Relaxed crystal structures

Sr2RhNbO6 (R-3), relaxed in r2SCAN:
{"group": "R-3", "cell": {"a": 5.635, "c": 13.639}, "sites": [["Sr", "6c", 0, 0, 0.2492], ["Rh", "3a", 0, 0, 0], ["Nb", "3b", 0, 0, 0.5], ["O", "18f", 0.0047, 0.4592, 0.2493]]}
